Relaxed structures: In0.1875Al0.125Ga0.6875As0.5P0.5/GaAs0.8125P0.1875 on GaAs(001)

Each layer is strained to the substrate's lattice, and an alloy is one quasirandom cell.

Bulk In0.1875Al0.125Ga0.6875As0.5P0.5, strained in its (001) plane (2 Al, 8 As, 11 Ga, 3 In and 8 P atoms), relaxed in r2SCAN+rVV10:
32
Lattice="7.9917 0 0 0 7.9917 0 0 0 11.2049" pbc="T T T"
Ga 3.964 4.02 0.604
Ga 0.034 4.08 0.639
In 7.972 7.911 0.703
Ga 3.998 7.951 0.652
As 5.982 4.104 1.987
As 2.014 4.028 2.102
P 5.87 7.88 2.074
As 2.099 7.979 2.188
Ga 2.019 2.024 3.544
In 5.982 1.973 3.471
Al 5.922 6.023 3.51
Ga 2.062 5.985 3.572
P 3.998 5.996 4.926
As 7.985 6.017 4.894
As 0.073 1.987 5.018
As 3.932 2 5.04
Ga 7.978 4.041 6.347
Ga 4.02 4.082 6.309
Ga 3.969 7.908 6.357
Al 0.028 7.955 6.4
P 5.975 4.104 7.628
P 5.982 7.877 7.648
As 2.031 4.017 7.728
P 2.015 7.961 7.748
In 5.929 2.006 9.034
Ga 2.068 1.956 9.09
Ga 2.015 6.023 9.123
Ga 5.972 5.977 9.073
P 7.989 5.92 10.37
As 0.082 2.072 10.481
P 3.991 6 10.457
P 3.918 1.976 10.562

A superlattice of the two layers (3 Al, 34 As, 40 Ga, 5 In and 14 P atoms), relaxed in r2SCAN:
96
Lattice="7.9917 0 0 0 7.9917 0 0 0 33.5269" pbc="T T T"
Ga 3.987 4.053 0.642
Ga 0.023 4.029 0.667
Ga 4.01 7.929 0.675
In 7.973 7.962 0.709
As 5.99 4.108 2.028
As 2.016 4.007 2.107
P 5.88 7.871 2.09
As 2.1 0 2.189
In 5.976 1.965 3.483
Al 5.935 6.027 3.533
Ga 2.032 2.022 3.56
Ga 2.054 5.983 3.558
As 0.003 6.018 4.901
P 3.992 5.997 4.915
As 0.075 1.984 5.015
As 3.934 1.998 5.052
Ga 7.978 4.038 6.338
Ga 4.016 4.086 6.304
Ga 3.965 7.903 6.35
Al 0.029 7.956 6.394
P 5.973 4.104 7.613
P 5.98 7.877 7.631
As 2.027 4.015 7.717
P 2.013 7.961 7.735
In 5.929 2.006 9.015
Ga 5.971 5.979 9.049
Ga 2.064 1.952 9.071
Ga 2.012 6.025 9.101
P 7.985 5.925 10.341
P 3.989 6.003 10.424
P 3.914 1.974 10.535
As 0.08 2.07 10.461
Ga 3.956 4.023 11.767
Ga 0.033 4.089 11.805
Ga 3.996 7.948 11.825
In 7.965 7.907 11.886
As 5.976 4.109 13.137
As 2.01 4.039 13.262
P 5.861 7.879 13.252
As 2.099 7.967 13.358
In 5.978 1.989 14.623
Ga 2.013 2.027 14.678
Al 5.908 6.01 14.668
Ga 2.069 5.981 14.754
As 7.968 5.999 16.039
As 0.078 1.998 16.147
P 4.01 5.977 16.109
As 3.916 2.019 16.17
Ga 0.005 4.035 17.499
Ga 3.988 4.056 17.504
Ga 3.983 7.936 17.469
Ga 0.017 7.956 17.504
As 1.999 4.036 18.912
As 5.991 4.015 18.895
As 2.01 7.953 18.91
As 5.985 7.976 18.879
Ga 2.001 1.999 20.262
Ga 5.991 1.996 20.266
Ga 5.954 5.999 20.323
Ga 2.037 5.995 20.36
As 0.001 1.997 21.677
As 3.995 1.999 21.666
P 4.004 5.994 21.685
As 7.983 5.996 21.707
Ga 3.999 4.038 23.032
Ga 3.998 7.95 23.031
Ga 7.99 0.004 23.097
Ga 7.99 3.993 23.098
As 2.022 4.002 24.467
As 5.971 4 24.471
As 2.021 7.986 24.463
As 5.972 7.987 24.467
Ga 2.052 1.995 25.864
Ga 5.942 1.996 25.866
Ga 2.045 5.997 25.876
Ga 5.949 5.996 25.878
As 0 1.997 27.23
P 3.998 1.991 27.216
As 0.002 5.994 27.235
P 3.996 6 27.223
Ga 4 0.005 28.543
Ga 3.996 3.99 28.513
Ga 0.002 3.999 28.636
Ga 7.99 7.988 28.637
As 2.028 0.003 29.992
As 2.047 3.992 29.973
As 5.947 4.001 29.971
As 5.966 7.987 30.006
Ga 2.031 2.006 31.391
Ga 5.965 2.016 31.382
Ga 2.078 5.986 31.38
Ga 5.916 5.977 31.407
As 7.99 2.08 32.742
As 0.017 5.913 32.681
As 4.003 1.989 32.837
P 3.98 5.998 32.799
